Relaxed point defects in BaNi4Sn12 (Im-3)

Each is one defect in a periodic cell, named by the atoms that it adds and removes. Nearby atoms may have rearranged, and its site needn't be the most stable one. Unless it was free, the lattice is the bulk crystal's, which may come from another functional.

One Ni vacancy (Ba3Ni11Sn36), relaxed in r2SCAN:
50
Lattice="0 -9.2562 0 0 0 9.2562 -13.8843 23.1405 -13.8843" pbc="T T T"
Ni -11.57 11.57 -11.57
Sn -12.405 18.483 -10.866
Sn -10.857 12.428 -9.264
Sn -10.981 15.427 -9.342
Sn -12.411 18.505 -7.589
Ni -11.57 11.57 -6.942
Ni -6.95 11.577 -6.934
Ni -11.57 16.198 -6.942
Sn -10.729 13.892 -6.295
Sn -7.792 4.633 -6.195
Sn -9.247 7.688 -6.168
Sn -9.252 10.813 -6.098
Sn -6.222 1.493 -4.625
Ba -4.628 4.628 -4.628
Sn -6.248 7.789 -4.64
Sn -12.284 19.969 -4.62
Sn -12.16 16.97 -4.543
Sn -9.248 7.755 -3.206
Sn -9.251 10.918 -3.151
Sn -7.79 4.656 -3.056
Sn -10.736 13.914 -3.019
Ni -6.926 2.342 -2.305
Ni -2.319 2.318 -2.294
Ni -6.966 6.971 -2.326
Sn -3.158 -0.011 -1.583
Sn -6.09 9.274 -1.59
Sn -4.633 6.223 -1.498
Sn -4.627 3.095 -1.45
Sn -1.625 -6.13 0.016
Sn -1.599 -3.178 -0.007
Ba -0.01 -0.031 0.01
Sn -7.631 6.13 -0.016
Ba -9.246 9.287 -0.01
Sn -7.657 12.434 0.007
Sn -4.629 6.161 1.45
Sn -4.623 3.033 1.498
Sn -3.167 -0.018 1.59
Sn -6.098 9.267 1.583
Ni -2.33 -2.342 2.305
Ni -2.29 2.285 2.326
Ni -6.937 6.938 2.294
Sn -1.466 -4.656 3.056
Sn -0.008 -7.755 3.206
Sn -0.005 -1.662 3.151
Sn -3.035 -1.493 4.625
Sn -3.008 1.467 4.64
Sn -0.004 -1.556 6.098
Sn -0.009 -7.688 6.168
Sn -1.464 -4.633 6.195
Ni -2.306 -2.321 6.934
